Relaxed surfaces of Sr3Ru2O7 (I4/mmm)

Miller indices refer to the conventional cell with roughly a = 3.9 Å, c = 20.3 Å. A slab's termination, or an adsorbate's site, needn't be the most stable one. Unless it was free, the lattice is the bulk crystal's, which may come from another functional.

A (001) slab (14 O, 4 Ru and 6 Sr atoms, net moment 8.2 μB), relaxed in r2SCAN:
24
Lattice="3.9416 0 0 0 3.9416 0 0 0 33.4758" pbc="T T F"
O 0 0 7.699
Sr 1.971 1.971 7.972
Ru 0 0 9.664
O 1.971 0 9.682
O 0 1.971 9.682
O 0 0 11.653
Sr 1.971 1.971 11.684
Ru 0 0 13.644
O 1.971 0 13.613
O 0 1.971 13.613
Sr 1.971 1.971 15.397
O 0 0 15.638
O 1.971 1.971 17.838
Sr 0 0 18.079
Ru 1.971 1.971 19.832
O 1.971 0 19.862
O 0 1.971 19.862
Sr 0 0 21.791
O 1.971 1.971 21.823
O 1.971 0 23.794
O 0 1.971 23.794
Ru 1.971 1.971 23.811
Sr 0 0 25.504
O 1.971 1.971 25.776

A (101) slab (42 O, 12 Ru and 18 Sr atoms, net moment 32 μB), relaxed in r2SCAN with the first 26 atoms held:
72
Lattice="7.8832 0 0 -1.9708 10.3286 0 0 0 27.0075" pbc="T T F"
Sr 1.971 9.577 11.569
Sr 5.912 9.577 11.569
O 1.971 1.166 11.942
O 5.912 1.166 11.942
Sr 0 2.905 12.28
Sr 3.942 2.905 12.28
O 0 5.305 12.747
O 3.942 5.305 12.747
Ru 0 7.258 13.126
O 1.971 7.283 13.131
Ru 3.942 7.258 13.126
O 5.912 7.283 13.131
O 0 9.201 13.504
O 3.942 9.201 13.504
O 0 0.79 13.877
Ru 1.971 0.814 13.881
O 3.942 0.79 13.877
Ru 5.912 0.814 13.881
O 1.971 2.767 14.261
O 5.912 2.767 14.261
Sr 1.971 5.167 14.727
Sr 5.912 5.167 14.727
O 0 6.907 15.066
O 3.942 6.907 15.066
Sr 1.971 8.824 15.438
Sr 5.912 8.824 15.438
Sr -0.004 0.135 8.013
O 1.832 2.098 8.102
O 6.05 2.093 8.101
Sr 3.938 3.553 8.568
Sr 0.002 3.695 8.683
O 5.913 8.044 8.927
O 3.913 6.012 9.023
O 0.031 6.05 9.06
Ru 3.919 7.926 9.149
Ru 0.025 7.951 9.162
O 1.974 8.053 9.335
O -0.127 9.927 9.525
O 4.069 9.915 9.526
Ru 1.994 1.568 9.956
Ru 5.888 1.563 9.953
O 3.941 1.547 10.05
O -0.001 1.574 10.089
O 1.995 3.54 10.417
O 5.886 3.544 10.409
Sr 1.988 5.949 10.847
Sr 5.898 5.962 10.815
O 4 7.709 11.248
O -0.059 7.723 11.255
O 2.03 0.349 15.753
O 5.854 0.363 15.759
Sr -0.018 2.123 16.161
Sr 3.956 2.111 16.192
O -0.024 4.533 16.59
O 3.968 4.529 16.599
O 1.972 6.499 16.919
O 5.913 6.526 16.958
Ru -0.023 6.505 17.052
Ru 3.966 6.509 17.054
O 0.127 8.474 17.482
O 3.814 8.486 17.481
O -0.003 0.019 17.672
Ru 1.946 0.121 17.845
Ru 5.935 0.146 17.859
O 1.94 2.022 17.948
O 5.941 2.061 17.984
O 3.941 0.028 18.081
Sr 1.968 4.378 18.324
Sr 5.916 4.52 18.439
O 0.139 5.975 18.906
O 3.804 5.979 18.907
Sr 1.975 7.938 18.994

A (110) slab (28 O, 8 Ru and 12 Sr atoms, net moment 16 μB), relaxed in r2SCAN with the first 20 atoms held:
48
Lattice="5.5743 0 0 -2.7871 10.1389 0 0 0 26.5485" pbc="T T F"
O 0 0 11.881
Sr 2.787 0 11.881
Ru 0 1.979 11.881
Sr 2.787 3.726 11.881
O 0 3.968 11.881
O 2.787 6.17 11.881
Sr 0 6.413 11.881
Ru 2.787 8.16 11.881
O 1.394 1.954 13.274
O 4.181 1.954 13.274
O -1.394 8.185 13.274
O 1.394 8.185 13.274
Sr 0 0 14.668
O 2.787 0 14.668
Ru 2.787 1.979 14.668
Sr 0 3.726 14.668
O 2.787 3.968 14.668
O 0 6.17 14.668
Sr 2.787 6.413 14.668
Ru 0 8.16 14.668
O 1.106 1.998 8.009
O 1.681 8.14 8.009
O 2.787 0 8.883
Sr 0 0 9.111
Ru 2.597 1.968 9.102
Ru 0.19 8.17 9.102
Sr -0.007 3.804 9.211
Sr 2.794 6.335 9.211
O 2.744 3.937 9.259
O 0.043 6.202 9.259
O 4.317 1.92 10.32
O -1.53 8.219 10.32
O 1.608 1.842 10.722
O 1.179 8.297 10.722
O 4.396 1.842 15.827
O -1.608 8.297 15.827
O 1.53 1.92 16.228
O 1.257 8.219 16.228
Sr 2.78 3.804 17.338
O -0.043 3.937 17.289
O 2.83 6.202 17.289
Sr 0.007 6.335 17.338
Sr 2.787 0 17.438
Ru -0.19 1.968 17.446
Ru 2.977 8.17 17.446
O 0 0 17.665
O 3.893 1.998 18.539
O -1.106 8.14 18.539

A (211) slab (42 O, 12 Ru and 18 Sr atoms, net moment 22 μB), relaxed in r2SCAN with the first 28 atoms held:
72
Lattice="8.8137 0 0 2.6441 10.1771 0 0 0 26.3229" pbc="T T F"
Sr 4.407 6.771 11.212
O 4.407 4.335 11.424
O 8.814 2.328 11.598
Ru 4.407 2.353 11.596
O 4.407 0.382 11.768
O 2.644 8.612 11.937
Ru 7.051 8.587 11.939
O 7.051 6.605 12.111
Sr 7.051 4.17 12.323
O 2.644 2.404 12.476
Sr 7.051 0.458 12.646
O 5.288 8.689 12.815
Sr 9.695 6.923 12.968
O 9.695 4.488 13.18
Ru 0.881 2.506 13.352
O 5.288 2.481 13.355
O 0.881 0.534 13.524
Ru 3.525 8.74 13.695
O 7.932 8.765 13.693
O 3.525 6.758 13.867
Sr 3.525 4.322 14.079
O 7.932 2.557 14.233
Sr 3.525 0.611 14.402
O 10.576 8.841 14.571
Sr 6.17 7.076 14.724
O 6.17 4.641 14.936
O 1.763 2.633 15.111
Ru 6.17 2.658 15.108
Sr 2.413 6.376 7.937
O 2.643 4.012 8.334
O 9.277 2.227 8.419
Ru 2.348 2.117 8.462
O 9.347 8.126 8.47
O 2.45 0.19 8.577
O 4.92 6.502 8.75
Ru 4.994 8.48 8.734
O 3.142 8.49 8.789
Sr 5.195 4.069 9.045
Sr 5.366 0.073 9.345
O 3.896 2.1 9.626
Ru 7.881 2.251 9.663
O 7.716 4.228 9.706
Sr 7.941 6.579 9.651
O 7.813 0.271 9.954
O 6.398 8.41 10.018
Ru 10.484 8.49 10.039
O 1.757 6.45 10.297
Sr 1.677 4.084 10.73
O 6.189 2.266 10.75
Sr 1.61 0.34 11.108
O 8.869 8.541 11.179
O 6.113 0.674 15.231
O 4.517 9.122 15.351
O 8.891 6.903 15.545
Ru 8.819 8.851 15.529
O 4.39 2.692 15.854
Sr 8.876 4.41 15.883
O 7.068 8.972 16.348
Sr 8.843 0.828 16.377
O 2.713 4.76 16.585
Sr 2.525 7.229 16.568
O 6.932 2.787 16.854
Ru 2.641 2.813 17.033
O 2.784 0.819 17.058
O 5.086 7.026 17.057
Ru 5.135 8.948 17.122
O 9.669 9.195 17.136
Sr 5.152 4.658 17.39
Sr 5.194 0.919 17.635
O 0.944 2.863 17.666
O 3.555 9.111 17.958
O 3.811 2.94 18.465

A (100) slab (42 O, 12 Ru and 18 Sr atoms, net moment 32 μB), relaxed in r2SCAN with the first 24 atoms held:
72
Lattice="3.9416 0 0 0 20.2777 0 0 0 25.254" pbc="T T F"
O 1.971 0 11.642
O 0 1.954 11.642
Ru 1.971 1.979 11.642
O 1.971 3.968 11.642
Sr 1.971 6.413 11.642
O 0 8.185 11.642
Sr 1.971 10.139 11.642
O 0 12.093 11.642
Sr 1.971 13.865 11.642
O 1.971 16.309 11.642
O 0 18.324 11.642
Ru 1.971 18.299 11.642
Sr 0 0 13.612
O 1.971 1.954 13.612
Sr 0 3.726 13.612
O 0 6.17 13.612
Ru 0 8.16 13.612
O 1.971 8.185 13.612
O 0 10.139 13.612
Ru 0 12.118 13.612
O 1.971 12.093 13.612
O 0 14.107 13.612
Sr 0 16.552 13.612
O 1.971 18.324 13.612
O 0 1.97 7.615
Ru 1.971 2.018 7.57
O 0 8.129 7.618
O 0 12.149 7.618
O 0 18.308 7.615
Ru 1.971 18.26 7.57
O 1.971 0 7.66
O 1.971 3.927 7.829
O 1.971 16.35 7.829
Sr 1.971 6.372 7.874
Sr 1.971 10.139 7.926
Sr 1.971 13.905 7.874
Sr 0 0 9.414
Sr 0 3.657 9.597
O 0 6.144 9.606
Ru 0 8.147 9.615
O 0 10.139 9.612
Ru 0 12.131 9.615
O 0 14.134 9.606
Sr 0 16.621 9.597
O 1.971 1.917 9.724
O 1.971 8.186 9.651
O 1.971 12.091 9.651
O 1.971 18.361 9.724
O 0 8.222 15.53
O 0 12.056 15.53
O 1.971 0 15.642
O 0 1.953 15.603
Ru 1.971 1.992 15.639
O 1.971 3.995 15.648
O 1.971 16.283 15.648
O 0 18.325 15.603
Ru 1.971 18.286 15.639
Sr 1.971 6.482 15.657
Sr 1.971 13.796 15.657
Sr 1.971 10.139 15.84
Sr 0 0 17.328
Sr 0 3.766 17.38
O 0 6.211 17.425
O 0 14.066 17.425
Sr 0 16.511 17.38
O 1.971 2.01 17.636
O 1.971 8.169 17.639
O 0 10.139 17.594
O 1.971 12.109 17.639
O 1.971 18.268 17.636
Ru 0 8.121 17.684
Ru 0 12.156 17.684

A (114) slab (35 O, 10 Ru and 15 Sr atoms, net moment 20 μB), relaxed in r2SCAN with the first 22 atoms held:
60
Lattice="5.5743 0 0 2.7871 11.5702 0 0 0 28.1474" pbc="T T F"
O 1.394 3.816 11.911
O 4.181 3.816 11.911
O 2.787 1.379 12.162
Sr 5.574 1.591 12.279
Ru 5.574 7.933 12.585
Ru 2.787 3.122 13.12
Sr 2.787 9.464 13.426
O 5.574 9.677 13.543
O 4.181 7.24 13.794
O 6.968 7.24 13.794
O 2.787 4.856 14.074
Sr 5.574 4.856 14.074
O 1.394 2.473 14.354
O 4.181 2.473 14.354
O 5.574 0.036 14.604
Sr 2.787 0.249 14.721
Ru 2.787 6.59 15.027
Ru 5.574 1.779 15.563
Sr 5.574 8.121 15.869
O 2.787 8.334 15.986
O 4.181 5.897 16.236
O 6.968 5.897 16.236
O 2.787 1.017 8.305
Ru 5.574 10.771 8.284
O 4.065 9.777 8.493
O 7.084 9.777 8.493
Sr 5.574 0.644 8.674
Sr 5.574 7.254 9.251
O 2.787 7.539 9.295
O 1.35 5.099 9.495
O 4.224 5.099 9.495
O 5.574 2.634 9.827
Sr 2.787 3.109 9.79
Ru 2.787 9.225 9.97
Ru 5.574 4.442 10.578
O 2.787 11.114 10.834
Sr 5.574 10.762 11.252
O 4.181 8.678 11.375
O 6.967 8.678 11.375
Sr 2.787 6.183 11.497
O 5.574 6.214 11.565
O 5.574 3.499 16.582
Sr 2.787 3.53 16.651
O 1.393 1.035 16.773
O 4.181 1.035 16.773
Sr 2.787 10.521 16.895
O 5.574 10.169 17.314
Ru 5.574 5.27 17.57
Ru 2.787 0.488 18.177
O 5.574 7.078 18.321
Sr 2.787 6.603 18.357
O 1.35 4.613 18.652
O 4.224 4.613 18.652
O 2.787 2.174 18.853
Sr 5.574 2.459 18.897
Sr 5.574 9.069 19.473
O 4.297 11.506 19.654
O 6.852 11.506 19.654
O 2.787 8.696 19.842
Ru 2.787 10.512 19.864
